Relaxed structures from a DFT study of an adlayer of SiCl on Mo(111)

They can include metastable forms and reference structures, such as a clean host or a free molecule. Learned potentials proposed many of the starting structures, and made any amorphous part.

A slab (Cl11Mo84Si11), relaxed in rev-vdW-DF2 with the first 42 atoms held:
106
Lattice="11.7814 0 0 -5.8907 10.203 0 0 0 27.5" pbc="T T F"
Mo 9.257 0.486 6
Mo 1.683 1.943 6
Mo 5.891 3.401 6
Mo -1.683 4.859 6
Mo 2.525 6.316 6
Mo 6.732 7.774 6
Mo -0.841 9.231 6
Mo 6.732 0.972 6.909
Mo -0.841 2.429 6.909
Mo 3.366 3.887 6.909
Mo 7.574 5.344 6.909
Mo 0 6.802 6.909
Mo 4.208 8.26 6.909
Mo -3.366 9.717 6.909
Mo 0 0 7.818
Mo 4.208 1.458 7.818
Mo 8.415 2.915 7.818
Mo 0.842 4.373 7.818
Mo 5.049 5.83 7.818
Mo -2.525 7.288 7.818
Mo 1.683 8.745 7.818
Mo 9.257 0.486 8.727
Mo 1.683 1.943 8.727
Mo 5.891 3.401 8.727
Mo -1.683 4.859 8.727
Mo 2.525 6.316 8.727
Mo 6.732 7.774 8.727
Mo -0.841 9.231 8.727
Mo 6.732 0.972 9.636
Mo -0.841 2.429 9.636
Mo 3.366 3.887 9.636
Mo 7.574 5.344 9.636
Mo 0 6.802 9.636
Mo 4.208 8.26 9.636
Mo -3.366 9.717 9.636
Mo 0 0 10.545
Mo 4.208 1.458 10.545
Mo 8.415 2.915 10.545
Mo 0.842 4.373 10.545
Mo 5.049 5.83 10.545
Mo -2.525 7.288 10.545
Mo 1.683 8.745 10.545
Mo 9.265 0.489 11.473
Mo 1.683 1.955 11.476
Mo 5.896 3.396 11.461
Mo -1.68 4.857 11.499
Mo 2.504 6.325 11.462
Mo 6.733 7.777 11.459
Mo -0.836 9.228 11.465
Mo -3.354 9.71 12.337
Mo 6.74 0.965 12.363
Mo -0.838 2.433 12.389
Mo 3.356 3.889 12.384
Mo 7.576 5.332 12.374
Mo -0.007 6.802 12.385
Mo 4.21 8.265 12.377
Mo 0.016 0.009 13.306
Mo 4.212 1.46 13.281
Mo 8.436 2.905 13.316
Mo 0.816 4.377 13.339
Mo 5.035 5.838 13.253
Mo -2.524 7.273 13.306
Mo 1.676 8.766 13.313
Mo 9.274 0.488 14.14
Mo 1.696 1.969 14.125
Mo 5.889 3.39 14.09
Mo 2.51 6.329 14.092
Mo 6.739 7.775 14.094
Mo -0.836 9.196 14.13
Mo -1.675 4.853 14.212
Mo -3.296 9.78 15.017
Mo 6.633 1.003 15.132
Mo 3.343 3.889 15.144
Mo 7.519 5.328 15.102
Mo 4.199 8.286 15.131
Mo -0.744 2.387 15.216
Mo 0.035 6.835 15.179
Mo 4.967 5.753 15.87
Mo 4.221 1.402 16.011
Mo 8.46 2.878 15.974
Mo -2.588 7.242 16.002
Mo 1.747 8.911 16.048
Mo 0.778 4.475 16.079
Mo -5.648 10.073 16.062
Si 5.942 3.501 16.594
Si 2.594 6.508 16.565
Si 6.646 7.589 16.617
Si 9.628 0.337 16.674
Si 1.64 2.046 16.678
Si -0.995 9.205 16.659
Si -1.274 3.53 17.446
Si 8.606 5.051 17.39
Si 7.616 1.07 17.486
Si -0.925 5.958 17.481
Si -3.488 9.103 17.465
Cl 5.412 6.713 18.25
Cl 4.883 2.525 18.268
Cl 2.118 5.3 18.31
Cl 0.546 8.685 18.271
Cl 5.067 10.146 18.404
Cl 1.824 2.081 18.769
Cl 7.834 5.021 19.317
Cl -1.201 2.967 19.435
Cl 7.536 1.162 19.548
Cl -0.798 6.286 19.543
Cl -3.348 9.18 19.521

A slab (Cl12Mo84Si12), relaxed in rev-vdW-DF2 with the first 42 atoms held:
108
Lattice="11.7814 0 0 -5.8907 10.203 0 0 0 27.5" pbc="T T F"
Mo 9.257 0.486 6
Mo 1.683 1.943 6
Mo 5.891 3.401 6
Mo -1.683 4.859 6
Mo 2.525 6.316 6
Mo 6.732 7.774 6
Mo -0.841 9.231 6
Mo 6.732 0.972 6.909
Mo -0.841 2.429 6.909
Mo 3.366 3.887 6.909
Mo 7.574 5.344 6.909
Mo 0 6.802 6.909
Mo 4.208 8.26 6.909
Mo -3.366 9.717 6.909
Mo 0 0 7.818
Mo 4.208 1.458 7.818
Mo 8.415 2.915 7.818
Mo 0.842 4.373 7.818
Mo 5.049 5.83 7.818
Mo -2.525 7.288 7.818
Mo 1.683 8.745 7.818
Mo 9.257 0.486 8.727
Mo 1.683 1.943 8.727
Mo 5.891 3.401 8.727
Mo -1.683 4.859 8.727
Mo 2.525 6.316 8.727
Mo 6.732 7.774 8.727
Mo -0.841 9.231 8.727
Mo 6.732 0.972 9.636
Mo -0.841 2.429 9.636
Mo 3.366 3.887 9.636
Mo 7.574 5.344 9.636
Mo 0 6.802 9.636
Mo 4.208 8.26 9.636
Mo -3.366 9.717 9.636
Mo 0 0 10.545
Mo 4.208 1.458 10.545
Mo 8.415 2.915 10.545
Mo 0.842 4.373 10.545
Mo 5.049 5.83 10.545
Mo -2.525 7.288 10.545
Mo 1.683 8.745 10.545
Mo 9.252 0.481 11.455
Mo 1.69 1.946 11.488
Mo 5.882 3.406 11.477
Mo -1.675 4.858 11.457
Mo 2.53 6.313 11.471
Mo 6.724 7.771 11.484
Mo -0.841 9.234 11.458
Mo 6.716 0.964 12.374
Mo -0.849 2.424 12.364
Mo 3.369 3.894 12.385
Mo 7.574 5.344 12.373
Mo 0.01 6.801 12.363
Mo 4.207 8.25 12.383
Mo -3.37 9.713 12.363
Mo 4.197 1.459 13.317
Mo 8.41 2.931 13.274
Mo 0.864 4.353 13.305
Mo 5.043 5.839 13.331
Mo -2.538 7.273 13.262
Mo 1.681 8.737 13.29
Mo -5.887 10.196 13.284
Mo 9.227 0.468 14.077
Mo 5.883 3.401 14.121
Mo -1.674 4.871 14.119
Mo -0.846 9.233 14.112
Mo 1.689 1.969 14.184
Mo 2.525 6.284 14.152
Mo 6.747 7.78 14.199
Mo 0.025 6.808 15.035
Mo 6.748 1.004 15.135
Mo -0.872 2.458 15.08
Mo -3.353 9.692 15.083
Mo 3.438 3.876 15.21
Mo 7.545 5.352 15.174
Mo 4.175 8.255 15.176
Mo 11.709 0.071 15.872
Mo 8.421 2.869 15.876
Mo 4.134 1.456 16.02
Mo 5.146 5.95 16.043
Mo -2.491 7.281 15.974
Mo 1.624 8.671 16.003
Mo 0.865 4.336 16.092
Si 9.247 0.549 16.6
Si -1.557 4.985 16.618
Si -0.814 9.168 16.604
Si 5.955 3.373 16.662
Si 2.545 6.358 16.665
Si 1.96 0.467 17.337
Si 0.214 2.152 17.404
Si 7.331 6.749 17.42
Si 5.593 8.318 17.369
Si 2.539 2.881 17.472
Cl 9.135 3.847 18.13
Si 0.63 5.862 18.103
Si -1.199 7.267 18.112
Cl 5.023 0.491 18.204
Cl 2.241 9.729 18.24
Cl 4.015 5.73 18.268
Cl 6.113 3.298 18.751
Cl -3.767 9.912 19.245
Cl 4.941 8.571 19.334
Cl -0.422 2.069 19.381
Cl 7.386 6.206 19.437
Cl 2.953 2.97 19.502
Cl 1.185 5.629 20.084
Cl -1.467 7.805 20.088

A slab (Cl12Mo84Si12), relaxed in rev-vdW-DF2 with the first 42 atoms held:
108
Lattice="11.7814 0 0 -5.8907 10.203 0 0 0 27.5" pbc="T T F"
Mo 9.257 0.486 6
Mo 1.683 1.943 6
Mo 5.891 3.401 6
Mo -1.683 4.859 6
Mo 2.525 6.316 6
Mo 6.732 7.774 6
Mo -0.841 9.231 6
Mo 6.732 0.972 6.909
Mo -0.841 2.429 6.909
Mo 3.366 3.887 6.909
Mo 7.574 5.344 6.909
Mo 0 6.802 6.909
Mo 4.208 8.26 6.909
Mo -3.366 9.717 6.909
Mo 0 0 7.818
Mo 4.208 1.458 7.818
Mo 8.415 2.915 7.818
Mo 0.842 4.373 7.818
Mo 5.049 5.83 7.818
Mo -2.525 7.288 7.818
Mo 1.683 8.745 7.818
Mo 9.257 0.486 8.727
Mo 1.683 1.943 8.727
Mo 5.891 3.401 8.727
Mo -1.683 4.859 8.727
Mo 2.525 6.316 8.727
Mo 6.732 7.774 8.727
Mo -0.841 9.231 8.727
Mo 6.732 0.972 9.636
Mo -0.841 2.429 9.636
Mo 3.366 3.887 9.636
Mo 7.574 5.344 9.636
Mo 0 6.802 9.636
Mo 4.208 8.26 9.636
Mo -3.366 9.717 9.636
Mo 0 0 10.545
Mo 4.208 1.458 10.545
Mo 8.415 2.915 10.545
Mo 0.842 4.373 10.545
Mo 5.049 5.83 10.545
Mo -2.525 7.288 10.545
Mo 1.683 8.745 10.545
Mo 9.271 0.496 11.467
Mo 1.688 1.937 11.497
Mo 5.888 3.395 11.473
Mo -1.675 4.856 11.469
Mo 2.524 6.304 11.47
Mo 6.727 7.786 11.455
Mo -0.849 9.239 11.465
Mo 6.728 0.965 12.377
Mo -0.842 2.433 12.38
Mo 3.363 3.878 12.372
Mo 7.578 5.349 12.37
Mo 0.004 6.799 12.371
Mo 4.207 8.252 12.383
Mo -3.368 9.722 12.375
Mo 1.68 8.755 13.234
Mo 0.01 0.013 13.316
Mo 4.2 1.449 13.333
Mo 8.425 2.929 13.3
Mo 0.855 4.335 13.315
Mo 5.04 5.826 13.28
Mo -2.534 7.291 13.254
Mo 9.258 0.474 14.108
Mo 5.883 3.391 14.093
Mo -1.669 4.868 14.146
Mo 2.522 6.286 14.129
Mo 6.732 7.784 14.105
Mo -0.84 9.244 14.146
Mo 1.676 1.955 14.229
Mo 0.011 6.787 15.025
Mo 7.53 5.341 15.141
Mo 4.202 8.284 15.108
Mo -3.391 9.697 15.147
Mo 6.786 1.046 15.165
Mo -0.872 2.396 15.155
Mo 3.426 3.868 15.175
Mo 8.389 2.957 15.903
Mo 5.074 5.872 15.898
Mo -2.555 7.315 15.925
Mo 1.678 8.711 15.868
Mo -0.018 0.041 16.01
Mo 4.192 1.468 16.021
Mo 0.866 4.342 16.127
Si 6.816 7.647 16.64
Si 9.076 0.419 16.678
Si 5.938 3.48 16.681
Si -1.564 5.057 16.665
Si 2.408 6.381 16.661
Si -0.743 9.096 16.674
Si 2.128 0.613 17.38
Si 0.279 2.191 17.454
Si 2.624 2.984 17.459
Si -1.508 7.14 18.138
Si 1.025 7.95 18.132
Cl 5.229 0.587 18.178
Cl 9.14 3.92 18.182
Si 0.454 5.611 18.248
Cl 3.975 6.114 18.209
Cl 5.655 8.844 18.159
Cl 8.841 0.708 18.738
Cl 6.112 3.614 18.784
Cl -3.5 10.085 19.299
Cl -0.208 2.102 19.462
Cl 3.048 3.23 19.467
Cl -2.295 7.112 20.04
Cl 1.24 8.543 20.098
Cl 0.539 5.176 20.26

A slab (Cl12Mo84Si12), relaxed in rev-vdW-DF2 with the first 42 atoms held:
108
Lattice="11.7814 0 0 -5.8907 10.203 0 0 0 27.5" pbc="T T F"
Mo 9.257 0.486 6
Mo 1.683 1.943 6
Mo 5.891 3.401 6
Mo -1.683 4.859 6
Mo 2.525 6.316 6
Mo 6.732 7.774 6
Mo -0.841 9.231 6
Mo 6.732 0.972 6.909
Mo -0.841 2.429 6.909
Mo 3.366 3.887 6.909
Mo 7.574 5.344 6.909
Mo 0 6.802 6.909
Mo 4.208 8.26 6.909
Mo -3.366 9.717 6.909
Mo 0 0 7.818
Mo 4.208 1.458 7.818
Mo 8.415 2.915 7.818
Mo 0.842 4.373 7.818
Mo 5.049 5.83 7.818
Mo -2.525 7.288 7.818
Mo 1.683 8.745 7.818
Mo 9.257 0.486 8.727
Mo 1.683 1.943 8.727
Mo 5.891 3.401 8.727
Mo -1.683 4.859 8.727
Mo 2.525 6.316 8.727
Mo 6.732 7.774 8.727
Mo -0.841 9.231 8.727
Mo 6.732 0.972 9.636
Mo -0.841 2.429 9.636
Mo 3.366 3.887 9.636
Mo 7.574 5.344 9.636
Mo 0 6.802 9.636
Mo 4.208 8.26 9.636
Mo -3.366 9.717 9.636
Mo 0 0 10.545
Mo 4.208 1.458 10.545
Mo 8.415 2.915 10.545
Mo 0.842 4.373 10.545
Mo 5.049 5.83 10.545
Mo -2.525 7.288 10.545
Mo 1.683 8.745 10.545
Mo 9.258 0.48 11.467
Mo 1.689 1.944 11.499
Mo 5.888 3.393 11.471
Mo -1.67 4.862 11.464
Mo 2.529 6.315 11.472
Mo 6.727 7.783 11.463
Mo -0.85 9.236 11.467
Mo 6.715 0.955 12.38
Mo -0.847 2.431 12.373
Mo 3.368 3.887 12.385
Mo 7.579 5.345 12.353
Mo 0.014 6.806 12.37
Mo 4.208 8.252 12.386
Mo -3.372 9.724 12.38
Mo 0.002 0.021 13.312
Mo 4.189 1.455 13.329
Mo 8.426 2.912 13.269
Mo 0.873 4.359 13.315
Mo 5.051 5.815 13.286
Mo -2.534 7.284 13.276
Mo 1.673 8.746 13.289
Mo 9.238 0.467 14.101
Mo 5.89 3.396 14.102
Mo -1.662 4.881 14.119
Mo 2.541 6.299 14.137
Mo 6.74 7.779 14.103
Mo -0.869 9.241 14.137
Mo 1.678 1.965 14.22
Mo 0.009 6.832 15.034
Mo 6.753 1.003 15.143
Mo -0.858 2.475 15.118
Mo 7.588 5.28 15.079
Mo 4.192 8.257 15.103
Mo 3.468 3.9 15.208
Mo -3.395 9.698 15.152
Mo 8.421 2.897 15.891
Mo 11.666 0.161 16.033
Mo 4.156 1.479 16.02
Mo 5.226 5.901 16.01
Mo 1.64 8.642 16.01
Mo 0.902 4.407 16.103
Mo -2.606 7.259 16.053
Si 9.102 0.574 16.614
Si -1.512 4.995 16.61
Si 2.657 6.378 16.64
Si 6.578 8.079 16.608
Si -0.828 9.153 16.611
Si 5.922 3.372 16.669
Si 2.072 0.668 17.363
Si 0.263 2.304 17.455
Si 2.61 3.021 17.476
Si 7.395 6.163 17.518
Si 0.699 6.023 18.052
Si -1.221 7.278 18.131
Cl 5.143 0.508 18.18
Cl 9.158 3.882 18.175
Cl 4.122 6.093 18.28
Cl 5.456 9.117 18.259
Cl 2.352 9.591 18.307
Cl 6.142 3.293 18.771
Cl -3.605 10.117 19.278
Cl -0.322 2.216 19.451
Cl 3.026 3.225 19.488
Cl 7.227 6.238 19.577
Cl 1.342 5.949 20.03
Cl -1.56 7.743 20.115

A slab (Cl13Mo84Si13), relaxed in rev-vdW-DF2 with the first 42 atoms held:
110
Lattice="11.7814 0 0 -5.8907 10.203 0 0 0 27.5" pbc="T T F"
Mo 9.257 0.486 6
Mo 1.683 1.943 6
Mo 5.891 3.401 6
Mo -1.683 4.859 6
Mo 2.525 6.316 6
Mo 6.732 7.774 6
Mo -0.841 9.231 6
Mo 6.732 0.972 6.909
Mo -0.841 2.429 6.909
Mo 3.366 3.887 6.909
Mo 7.574 5.344 6.909
Mo 0 6.802 6.909
Mo 4.208 8.26 6.909
Mo -3.366 9.717 6.909
Mo 0 0 7.818
Mo 4.208 1.458 7.818
Mo 8.415 2.915 7.818
Mo 0.842 4.373 7.818
Mo 5.049 5.83 7.818
Mo -2.525 7.288 7.818
Mo 1.683 8.745 7.818
Mo 9.257 0.486 8.727
Mo 1.683 1.943 8.727
Mo 5.891 3.401 8.727
Mo -1.683 4.859 8.727
Mo 2.525 6.316 8.727
Mo 6.732 7.774 8.727
Mo -0.841 9.231 8.727
Mo 6.732 0.972 9.636
Mo -0.841 2.429 9.636
Mo 3.366 3.887 9.636
Mo 7.574 5.344 9.636
Mo 0 6.802 9.636
Mo 4.208 8.26 9.636
Mo -3.366 9.717 9.636
Mo 0 0 10.545
Mo 4.208 1.458 10.545
Mo 8.415 2.915 10.545
Mo 0.842 4.373 10.545
Mo 5.049 5.83 10.545
Mo -2.525 7.288 10.545
Mo 1.683 8.745 10.545
Mo 9.269 0.497 11.461
Mo 1.691 1.939 11.497
Mo 5.886 3.396 11.47
Mo -1.67 4.864 11.474
Mo 2.531 6.305 11.473
Mo 6.73 7.78 11.462
Mo -0.858 9.235 11.467
Mo 6.716 0.964 12.378
Mo -0.84 2.443 12.375
Mo 3.366 3.88 12.377
Mo 7.578 5.342 12.355
Mo 0.009 6.802 12.378
Mo 4.209 8.254 12.378
Mo -3.37 9.722 12.38
Mo 1.676 8.751 13.218
Mo 0.004 0.02 13.307
Mo 4.191 1.445 13.332
Mo 8.424 2.924 13.288
Mo 0.873 4.347 13.313
Mo 5.049 5.817 13.295
Mo -2.535 7.281 13.286
Mo 9.254 0.486 14.092
Mo 5.876 3.397 14.099
Mo -1.658 4.882 14.149
Mo 2.54 6.286 14.145
Mo 6.74 7.774 14.106
Mo 1.672 1.956 14.225
Mo -0.859 9.234 14.162
Mo 0.001 6.791 15.032
Mo 6.777 1.036 15.138
Mo -0.88 2.459 15.139
Mo 7.571 5.272 15.097
Mo 4.195 8.282 15.083
Mo -3.395 9.681 15.14
Mo 3.459 3.874 15.198
Mo 1.696 8.719 15.838
Mo 8.398 2.962 15.906
Mo 11.685 0.157 16.014
Mo 4.172 1.446 16.008
Mo 5.173 5.902 16
Mo 0.909 4.359 16.134
Mo -2.621 7.267 16.089
Si 6.527 8.072 16.612
Si 9.016 0.42 16.665
Si 5.873 3.4 16.664
Si -1.465 5.064 16.67
Si 2.453 6.39 16.672
Si -0.74 9.051 16.68
Si 2.088 0.624 17.354
Si 0.276 2.252 17.461
Si 2.64 2.977 17.467
Si 7.346 6.167 17.521
Si 1.132 7.975 18.105
Cl 5.156 0.482 18.179
Cl 9.222 3.916 18.187
Si -1.338 7.17 18.228
Cl 5.372 9.128 18.247
Si 0.512 5.611 18.265
Cl 3.984 6.109 18.256
Cl 8.708 0.89 18.687
Cl 6.152 3.291 18.748
Cl -3.599 10.028 19.253
Cl -0.206 2.134 19.471
Cl 3.096 3.176 19.473
Cl 7.096 6.214 19.574
Cl 1.633 8.481 20.038
Cl -1.743 7.54 20.215
Cl 0.694 5.178 20.272

A slab (Cl13Mo84Si13), relaxed in rev-vdW-DF2 with the first 42 atoms held:
110
Lattice="11.7814 0 0 -5.8907 10.203 0 0 0 27.5" pbc="T T F"
Mo 9.257 0.486 6
Mo 1.683 1.943 6
Mo 5.891 3.401 6
Mo -1.683 4.859 6
Mo 2.525 6.316 6
Mo 6.732 7.774 6
Mo -0.841 9.231 6
Mo 6.732 0.972 6.909
Mo -0.841 2.429 6.909
Mo 3.366 3.887 6.909
Mo 7.574 5.344 6.909
Mo 0 6.802 6.909
Mo 4.208 8.26 6.909
Mo -3.366 9.717 6.909
Mo 0 0 7.818
Mo 4.208 1.458 7.818
Mo 8.415 2.915 7.818
Mo 0.842 4.373 7.818
Mo 5.049 5.83 7.818
Mo -2.525 7.288 7.818
Mo 1.683 8.745 7.818
Mo 9.257 0.486 8.727
Mo 1.683 1.943 8.727
Mo 5.891 3.401 8.727
Mo -1.683 4.859 8.727
Mo 2.525 6.316 8.727
Mo 6.732 7.774 8.727
Mo -0.841 9.231 8.727
Mo 6.732 0.972 9.636
Mo -0.841 2.429 9.636
Mo 3.366 3.887 9.636
Mo 7.574 5.344 9.636
Mo 0 6.802 9.636
Mo 4.208 8.26 9.636
Mo -3.366 9.717 9.636
Mo 0 0 10.545
Mo 4.208 1.458 10.545
Mo 8.415 2.915 10.545
Mo 0.842 4.373 10.545
Mo 5.049 5.83 10.545
Mo -2.525 7.288 10.545
Mo 1.683 8.745 10.545
Mo 9.262 0.505 11.443
Mo 1.691 1.946 11.485
Mo 5.888 3.403 11.48
Mo -1.681 4.857 11.475
Mo 2.537 6.299 11.47
Mo 6.727 7.77 11.482
Mo -0.849 9.237 11.459
Mo 6.723 0.973 12.385
Mo -0.85 2.437 12.372
Mo 3.377 3.885 12.377
Mo 7.576 5.341 12.379
Mo 0.001 6.791 12.37
Mo 4.211 8.257 12.362
Mo -3.365 9.715 12.357
Mo 1.687 8.739 13.207
Mo 0.009 0.004 13.266
Mo 4.198 1.457 13.317
Mo 8.406 2.944 13.315
Mo 0.855 4.341 13.309
Mo 5.058 5.827 13.333
Mo -2.544 7.273 13.27
Mo 9.234 0.488 14.073
Mo 5.888 3.397 14.138
Mo 2.531 6.276 14.134
Mo -0.838 9.23 14.127
Mo 1.685 1.971 14.185
Mo -1.692 4.87 14.172
Mo 6.755 7.786 14.191
Mo 0.007 6.787 15.016
Mo 6.753 1.012 15.107
Mo -0.934 2.468 15.127
Mo 4.21 8.242 15.1
Mo -3.349 9.687 15.067
Mo 3.433 3.858 15.205
Mo 7.537 5.322 15.21
Mo -0.052 0.09 15.839
Mo 1.69 8.709 15.823
Mo 4.153 1.433 16.015
Mo 8.424 2.892 16.041
Mo 5.107 5.958 16.041
Mo -2.508 7.32 16.005
Mo 0.876 4.329 16.12
Si 9.286 0.214 16.581
Si 5.866 3.449 16.665
Si -1.476 5.107 16.689
Si 2.425 6.355 16.662
Si -0.696 9.104 16.662
Si 1.97 0.449 17.323
Si 5.563 8.358 17.318
Si 0.211 2.131 17.393
Si 7.281 6.788 17.421
Si 2.55 2.857 17.46
Si 1.145 7.999 18.099
Cl 5.049 0.486 18.216
Cl 8.426 1.249 18.235
Cl 9.174 4.106 18.22
Si 0.523 5.629 18.243
Si -1.351 7.229 18.187
Cl 3.901 5.824 18.272
Cl 6.053 3.379 18.75
Cl 4.72 8.729 19.198
Cl -3.781 9.891 19.24
Cl -0.384 2.065 19.377
Cl 7.138 6.281 19.449
Cl 2.972 2.976 19.489
Cl 1.483 8.704 20.004
Cl 0.702 5.173 20.242
Cl -1.742 7.53 20.182

A slab (Cl13Mo84Si13), relaxed in rev-vdW-DF2 with the first 42 atoms held:
110
Lattice="11.7814 0 0 -5.8907 10.203 0 0 0 27.5" pbc="T T F"
Mo 9.257 0.486 6
Mo 1.683 1.943 6
Mo 5.891 3.401 6
Mo -1.683 4.859 6
Mo 2.525 6.316 6
Mo 6.732 7.774 6
Mo -0.841 9.231 6
Mo 6.732 0.972 6.909
Mo -0.841 2.429 6.909
Mo 3.366 3.887 6.909
Mo 7.574 5.344 6.909
Mo 0 6.802 6.909
Mo 4.208 8.26 6.909
Mo -3.366 9.717 6.909
Mo 0 0 7.818
Mo 4.208 1.458 7.818
Mo 8.415 2.915 7.818
Mo 0.842 4.373 7.818
Mo 5.049 5.83 7.818
Mo -2.525 7.288 7.818
Mo 1.683 8.745 7.818
Mo 9.257 0.486 8.727
Mo 1.683 1.943 8.727
Mo 5.891 3.401 8.727
Mo -1.683 4.859 8.727
Mo 2.525 6.316 8.727
Mo 6.732 7.774 8.727
Mo -0.841 9.231 8.727
Mo 6.732 0.972 9.636
Mo -0.841 2.429 9.636
Mo 3.366 3.887 9.636
Mo 7.574 5.344 9.636
Mo 0 6.802 9.636
Mo 4.208 8.26 9.636
Mo -3.366 9.717 9.636
Mo 0 0 10.545
Mo 4.208 1.458 10.545
Mo 8.415 2.915 10.545
Mo 0.842 4.373 10.545
Mo 5.049 5.83 10.545
Mo -2.525 7.288 10.545
Mo 1.683 8.745 10.545
Mo 9.269 0.497 11.461
Mo 1.691 1.939 11.497
Mo 5.886 3.396 11.47
Mo -1.67 4.864 11.473
Mo 2.531 6.305 11.473
Mo 6.73 7.78 11.462
Mo -0.858 9.235 11.467
Mo 6.716 0.964 12.377
Mo -0.839 2.443 12.374
Mo 3.365 3.881 12.377
Mo 7.578 5.342 12.355
Mo 0.01 6.802 12.378
Mo 4.208 8.254 12.379
Mo -3.37 9.722 12.38
Mo 1.676 8.751 13.218
Mo 0.004 0.02 13.308
Mo 4.191 1.445 13.332
Mo 8.424 2.924 13.287
Mo 0.873 4.348 13.313
Mo 5.049 5.817 13.295
Mo -2.534 7.281 13.286
Mo 9.254 0.487 14.092
Mo 5.876 3.397 14.099
Mo -1.658 4.882 14.148
Mo 2.54 6.287 14.147
Mo 6.741 7.775 14.106
Mo 1.672 1.957 14.225
Mo -0.858 9.235 14.161
Mo 0.001 6.792 15.032
Mo 6.777 1.037 15.14
Mo -0.879 2.459 15.139
Mo 7.571 5.273 15.096
Mo 4.196 8.283 15.084
Mo -3.395 9.682 15.141
Mo 3.459 3.875 15.198
Mo 1.695 8.72 15.837
Mo 8.399 2.962 15.904
Mo 11.687 0.157 16.014
Mo 4.172 1.447 16.008
Mo 5.175 5.901 15.999
Mo 0.908 4.36 16.134
Mo -2.621 7.267 16.088
Si 6.529 8.072 16.612
Si 9.016 0.422 16.665
Si 5.876 3.399 16.665
Si -1.467 5.065 16.669
Si 2.453 6.392 16.675
Si -0.741 9.051 16.679
Si 2.088 0.625 17.355
Si 0.275 2.252 17.461
Si 2.64 2.978 17.467
Si 7.345 6.165 17.521
Si 1.131 7.978 18.104
Cl 5.158 0.482 18.178
Cl 9.221 3.916 18.186
Si -1.339 7.17 18.228
Cl 5.373 9.127 18.246
Si 0.512 5.611 18.264
Cl 3.985 6.109 18.255
Cl 8.71 0.891 18.687
Cl 6.151 3.29 18.75
Cl -3.599 10.029 19.254
Cl -0.207 2.137 19.471
Cl 3.096 3.177 19.473
Cl 7.097 6.212 19.575
Cl 1.634 8.483 20.036
Cl -1.741 7.538 20.216
Cl 0.7 5.181 20.27

A slab (Cl13Mo84Si13), relaxed in rev-vdW-DF2 with the first 42 atoms held:
110
Lattice="11.7814 0 0 -5.8907 10.203 0 0 0 27.5" pbc="T T F"
Mo 9.257 0.486 6
Mo 1.683 1.943 6
Mo 5.891 3.401 6
Mo -1.683 4.859 6
Mo 2.525 6.316 6
Mo 6.732 7.774 6
Mo -0.841 9.231 6
Mo 6.732 0.972 6.909
Mo -0.841 2.429 6.909
Mo 3.366 3.887 6.909
Mo 7.574 5.344 6.909
Mo 0 6.802 6.909
Mo 4.208 8.26 6.909
Mo -3.366 9.717 6.909
Mo 0 0 7.818
Mo 4.208 1.458 7.818
Mo 8.415 2.915 7.818
Mo 0.842 4.373 7.818
Mo 5.049 5.83 7.818
Mo -2.525 7.288 7.818
Mo 1.683 8.745 7.818
Mo 9.257 0.486 8.727
Mo 1.683 1.943 8.727
Mo 5.891 3.401 8.727
Mo -1.683 4.859 8.727
Mo 2.525 6.316 8.727
Mo 6.732 7.774 8.727
Mo -0.841 9.231 8.727
Mo 6.732 0.972 9.636
Mo -0.841 2.429 9.636
Mo 3.366 3.887 9.636
Mo 7.574 5.344 9.636
Mo 0 6.802 9.636
Mo 4.208 8.26 9.636
Mo -3.366 9.717 9.636
Mo 0 0 10.545
Mo 4.208 1.458 10.545
Mo 8.415 2.915 10.545
Mo 0.842 4.373 10.545
Mo 5.049 5.83 10.545
Mo -2.525 7.288 10.545
Mo 1.683 8.745 10.545
Mo 9.257 0.486 11.44
Mo 1.693 1.949 11.483
Mo 5.876 3.407 11.471
Mo -1.673 4.861 11.464
Mo 2.527 6.314 11.482
Mo 6.728 7.765 11.48
Mo -0.837 9.23 11.47
Mo 6.718 0.968 12.376
Mo -0.842 2.432 12.362
Mo 3.365 3.897 12.38
Mo 7.572 5.342 12.367
Mo 0.009 6.799 12.384
Mo 4.205 8.252 12.373
Mo -3.358 9.71 12.359
Mo 4.197 1.454 13.318
Mo 8.412 2.939 13.263
Mo 0.863 4.362 13.304
Mo 5.036 5.839 13.333
Mo -2.531 7.268 13.271
Mo 1.683 8.744 13.286
Mo -5.876 10.196 13.25
Mo 9.239 0.477 14.065
Mo 5.864 3.409 14.105
Mo -1.678 4.876 14.15
Mo 1.696 1.969 14.18
Mo 2.524 6.302 14.181
Mo 6.754 7.769 14.186
Mo -0.824 9.236 14.16
Mo 6.743 1.037 15.093
Mo -0.86 2.466 15.064
Mo 0.031 6.813 15.063
Mo 4.185 8.27 15.143
Mo -3.33 9.675 15.067
Mo 3.427 3.848 15.214
Mo 7.511 5.341 15.171
Mo 0.015 0.038 15.825
Mo 8.383 2.917 15.853
Mo 4.153 1.429 16.019
Mo 5.094 5.953 16.039
Mo -2.513 7.278 16.012
Mo 1.706 8.777 16.041
Mo 0.863 4.287 16.127
Si 9.492 0.64 16.498
Si 5.926 3.399 16.65
Si -1.542 5.012 16.681
Si 2.416 6.341 16.704
Si -0.76 9.032 16.7
Si 1.999 0.424 17.336
Si 5.557 8.325 17.338
Si 0.224 2.074 17.37
Si 7.262 6.727 17.409
Si 2.554 2.838 17.477
Cl 9.084 3.808 18.13
Cl 8.306 0.23 18.193
Cl 5.019 0.402 18.234
Si -1.452 7.101 18.226
Si 0.985 7.743 18.204
Si 0.398 5.42 18.274
Cl 3.894 5.749 18.274
Cl 6.049 3.248 18.739
Cl -0.489 1.89 19.312
Cl 4.83 8.594 19.271
Cl -3.779 9.859 19.251
Cl 7.155 6.124 19.407
Cl 2.933 2.95 19.519
Cl -1.833 7.436 20.221
Cl 1.464 8.239 20.155
Cl 0.448 4.92 20.268
